Relaxed structures: R-3c Ga2O3(0001) on R-3m Bi2Te3(0001)

3 cells of Ga2O3(0001) on 4 of Bi2Te3(0001), with [01-10] along [1-210]; the film is strained by +1.8% and +1.8% in the plane and −1.1% along its normal. The learned potential PET-MAD placed the film on the substrate, for up to three pairs of terminations. DFT then relaxed up to 6 Å on each side of the interface, with the rest of the substrate held and the rest of the film rigid, and the same atoms of each slab alone.

The interface (24 Bi, 48 Ga, 72 O and 36 Te atoms), relaxed in r2SCAN+rVV10:
180
Lattice="8.7864 0 0 -4.3932 7.6092 0 0 0 60.48" pbc="T T F"
Te 0.007 0.005 6.62
Te 4.4 0.005 6.62
Te -2.189 3.81 6.62
Te 2.204 3.81 6.62
Bi 2.203 1.273 8.328
Bi 6.597 1.273 8.328
Bi 0.007 5.078 8.328
Bi 4.4 5.078 8.328
Te 0.003 2.54 10.392
Te 4.397 2.54 10.392
Te -2.193 6.345 10.392
Te 2.2 6.345 10.392
Bi 0 0 12.428
Bi 4.393 0 12.428
Bi -2.197 3.805 12.428
Bi 2.197 3.805 12.428
Te 2.197 1.268 14.147
Te 6.59 1.268 14.147
Te 0 5.073 14.147
Te 4.393 5.073 14.147
Te 0 2.536 17.16
Te 4.393 2.536 17.16
Te -2.197 6.341 17.16
Te 2.197 6.341 17.16
Bi 0 0 18.879
Bi 4.393 0 18.879
Bi -2.197 3.805 18.879
Bi 2.197 3.805 18.879
Te 2.197 1.268 20.917
Te 6.59 1.268 20.917
Te 0 5.073 20.917
Te 4.393 5.073 20.917
Bi 0 2.536 22.955
Bi 4.393 2.536 22.955
Bi -2.197 6.341 22.955
Bi 2.197 6.341 22.955
Te 0 0 24.674
Te 4.393 0 24.674
Te -2.197 3.805 24.674
Te 2.197 3.805 24.674
Te 2.197 1.268 27.687
Te 6.59 1.268 27.687
Te 0 5.073 27.687
Te 4.393 5.073 27.687
Bi 0 2.536 29.406
Bi 4.393 2.536 29.406
Bi -2.197 6.341 29.406
Bi 2.197 6.341 29.406
Te -0.001 0.007 31.445
Te 4.378 0.008 31.442
Te 2.19 3.8 31.44
Te 6.576 3.799 31.466
Bi 2.189 1.257 33.481
Bi 6.57 1.353 33.504
Bi -0.054 5.029 33.497
Bi 4.444 5.043 33.498
Te 2.179 6.332 35.143
Te -0.028 2.549 35.229
Te 4.394 2.559 35.233
Te -2.201 6.321 35.221
Ga 2.134 6.151 37.909
Ga 6.525 3.608 38.239
Ga 2.133 1.075 38.315
O 6.585 1.821 38.261
O 0.559 1.917 38.296
O 3.651 2.015 38.291
O 2.197 4.377 38.285
O 4.95 4.455 38.261
O -0.745 4.556 38.262
O -2.202 6.9 38.309
O 0.564 6.974 38.298
O 3.637 7.088 38.303
Ga 5.073 1.057 39.136
Ga 0.677 3.631 39.134
Ga 5.043 6.143 39.143
Ga 7.98 1.065 39.5
Ga 3.595 3.625 39.494
Ga -0.783 6.141 39.502
O 0.671 0.113 40.48
O 3.697 0.289 40.478
O 6.412 0.307 40.498
O 5.067 2.65 40.465
O -0.699 2.826 40.468
O 2.032 2.819 40.469
O 0.656 5.161 40.498
O -2.362 5.353 40.474
O 3.723 5.357 40.497
Ga 2.133 1.074 41.345
Ga 6.525 3.608 41.333
Ga 2.134 6.145 41.296
Ga 5.069 1.069 41.896
Ga 0.666 3.616 41.896
Ga 5.057 6.14 41.9
O 3.474 1.834 42.704
O 0.802 1.854 42.705
O 6.519 2.071 42.709
O -0.926 4.371 42.71
O 5.198 4.383 42.711
O 2.129 4.603 42.702
O 0.8 6.917 42.702
O 3.469 6.912 42.704
O -2.27 7.139 42.706
Ga 7.99 1.072 43.5
Ga 3.597 3.608 43.5
Ga -0.796 6.144 43.5
Ga 2.133 1.072 44.106
Ga 6.526 3.608 44.106
Ga 2.133 6.145 44.106
O 3.596 0.074 44.909
O 0.537 0.303 44.909
O 6.658 0.302 44.909
O -0.797 2.61 44.909
O 2.264 2.839 44.909
O 4.93 2.839 44.909
O 3.596 5.147 44.909
O -2.129 5.375 44.909
O 0.537 5.375 44.909
Ga 5.06 1.071 45.711
Ga 0.667 3.608 45.711
Ga 5.06 6.144 45.711
Ga 7.99 1.071 46.319
Ga 3.596 3.608 46.319
Ga -0.797 6.144 46.319
O 3.727 1.841 47.121
O 6.393 1.841 47.121
O 0.668 2.069 47.12
O -0.666 4.377 47.121
O 2 4.378 47.121
O 5.061 4.606 47.12
O -2.393 6.914 47.121
O 3.727 6.913 47.121
O 0.668 7.142 47.12
Ga 2.132 1.072 47.924
Ga 6.526 3.608 47.924
Ga 2.132 6.144 47.924
Ga 5.062 1.072 48.53
Ga 0.668 3.608 48.53
Ga 5.062 6.145 48.53
O 6.525 0.074 49.333
O 0.8 0.302 49.332
O 3.466 0.303 49.333
O 2.131 2.61 49.333
O -0.927 2.839 49.333
O 5.193 2.839 49.332
O -2.262 5.147 49.333
O 0.8 5.375 49.332
O 3.466 5.375 49.333
Ga 7.989 1.071 50.143
Ga 3.596 3.608 50.143
Ga -0.797 6.144 50.143
Ga 2.132 1.071 50.715
Ga 6.526 3.607 50.715
Ga 2.132 6.144 50.715
O 0.561 1.855 51.56
O 6.634 1.853 51.557
O 3.598 2.042 51.559
O 2.241 4.389 51.557
O 4.954 4.391 51.56
O -0.795 4.579 51.559
O -2.152 6.926 51.557
O 0.561 6.927 51.56
O 3.598 7.115 51.559
Ga 5.062 1.071 52.544
Ga 0.669 3.607 52.544
Ga 5.062 6.144 52.544
Ga 7.992 1.071 52.91
Ga 3.599 3.607 52.91
Ga -0.795 6.143 52.91
O 0.621 0.126 53.763
O 3.707 0.233 53.76
O 6.466 0.317 53.762
O 5.014 2.662 53.763
O -0.687 2.769 53.76
O 2.072 2.854 53.762
O 0.621 5.199 53.763
O 3.707 5.305 53.76
O -2.321 5.39 53.762
Ga 2.133 1.071 53.855
Ga 6.526 3.608 53.855
Ga 2.133 6.144 53.855

The strained slab of R-3c Ga2O3(0001) alone (48 Ga and 72 O atoms), relaxed in r2SCAN+rVV10:
120
Lattice="8.7864 0 0 -4.3932 7.6092 0 0 0 28.8" pbc="T T F"
Ga 2.131 1.065 6.611
Ga 6.524 3.601 6.611
Ga 2.131 6.138 6.611
O 6.585 1.819 6.661
O 0.557 1.903 6.662
O 3.644 2.009 6.662
O 2.192 4.355 6.662
O 4.95 4.44 6.661
O -0.749 4.545 6.661
O -2.201 6.892 6.662
O 0.557 6.976 6.662
O 3.644 7.082 6.662
Ga 5.06 1.065 7.506
Ga 0.666 3.601 7.506
Ga 5.06 6.138 7.506
Ga 7.989 1.065 7.872
Ga 3.596 3.601 7.872
Ga -0.798 6.138 7.872
O 0.668 0.098 8.859
O 3.7 0.282 8.859
O 6.418 0.28 8.859
O 5.061 2.634 8.86
O -0.693 2.818 8.859
O 2.025 2.816 8.858
O 0.667 5.171 8.859
O -2.368 5.353 8.859
O 3.7 5.354 8.86
Ga 2.131 1.065 9.715
Ga 6.524 3.602 9.716
Ga 2.131 6.138 9.715
Ga 5.059 1.065 10.271
Ga 0.667 3.602 10.271
Ga 5.06 6.139 10.271
O 0.8 1.843 11.088
O 3.47 1.83 11.088
O 6.516 2.061 11.088
O -0.923 4.366 11.088
O 5.193 4.379 11.088
O 2.123 4.597 11.088
O 0.8 6.916 11.088
O 3.47 6.903 11.088
O -2.27 7.134 11.088
Ga 7.988 1.066 11.884
Ga 3.595 3.602 11.884
Ga -0.798 6.139 11.884
Ga 2.131 1.066 12.49
Ga 6.524 3.603 12.49
Ga 2.131 6.139 12.49
O 3.594 0.068 13.293
O 0.535 0.297 13.293
O 6.656 0.297 13.293
O -0.799 2.605 13.293
O 2.263 2.833 13.293
O 4.928 2.833 13.293
O 3.594 5.141 13.293
O -2.131 5.37 13.293
O 0.535 5.37 13.293
Ga 5.058 1.066 14.095
Ga 0.665 3.602 14.095
Ga 5.058 6.138 14.095
Ga 7.988 1.066 14.703
Ga 3.595 3.602 14.703
Ga -0.799 6.139 14.703
O 3.725 1.835 15.505
O 6.391 1.836 15.506
O 0.666 2.064 15.504
O -0.668 4.371 15.505
O 1.998 4.372 15.506
O 5.059 4.6 15.504
O -2.395 6.908 15.506
O 3.725 6.908 15.505
O 0.666 7.136 15.504
Ga 2.131 1.066 16.308
Ga 6.524 3.602 16.308
Ga 2.131 6.139 16.308
Ga 5.06 1.066 16.914
Ga 0.666 3.603 16.914
Ga 5.06 6.139 16.914
O 6.523 0.068 17.717
O 0.798 0.297 17.716
O 3.464 0.297 17.717
O 2.129 2.605 17.717
O -0.929 2.833 17.717
O 5.191 2.833 17.716
O -2.264 5.141 17.717
O 0.798 5.37 17.716
O 3.464 5.37 17.717
Ga 7.987 1.066 18.527
Ga 3.594 3.602 18.527
Ga -0.799 6.138 18.527
Ga 2.13 1.065 19.099
Ga 6.524 3.602 19.099
Ga 2.13 6.138 19.099
O 0.559 1.849 19.944
O 6.632 1.847 19.941
O 3.596 2.037 19.942
O 2.239 4.384 19.941
O 4.952 4.385 19.944
O -0.797 4.573 19.942
O -2.154 6.92 19.941
O 0.559 6.922 19.944
O 3.596 7.109 19.942
Ga 5.061 1.065 20.928
Ga 0.667 3.602 20.928
Ga 5.061 6.138 20.928
Ga 7.99 1.065 21.294
Ga 3.597 3.601 21.294
Ga -0.797 6.138 21.294
O 0.619 0.12 22.147
O 3.705 0.227 22.144
O 6.464 0.312 22.146
O 5.012 2.657 22.147
O -0.689 2.763 22.144
O 2.071 2.848 22.146
O 0.619 5.193 22.147
O 3.705 5.3 22.144
O -2.323 5.384 22.146
Ga 2.131 1.066 22.239
Ga 6.524 3.602 22.239
Ga 2.131 6.139 22.239
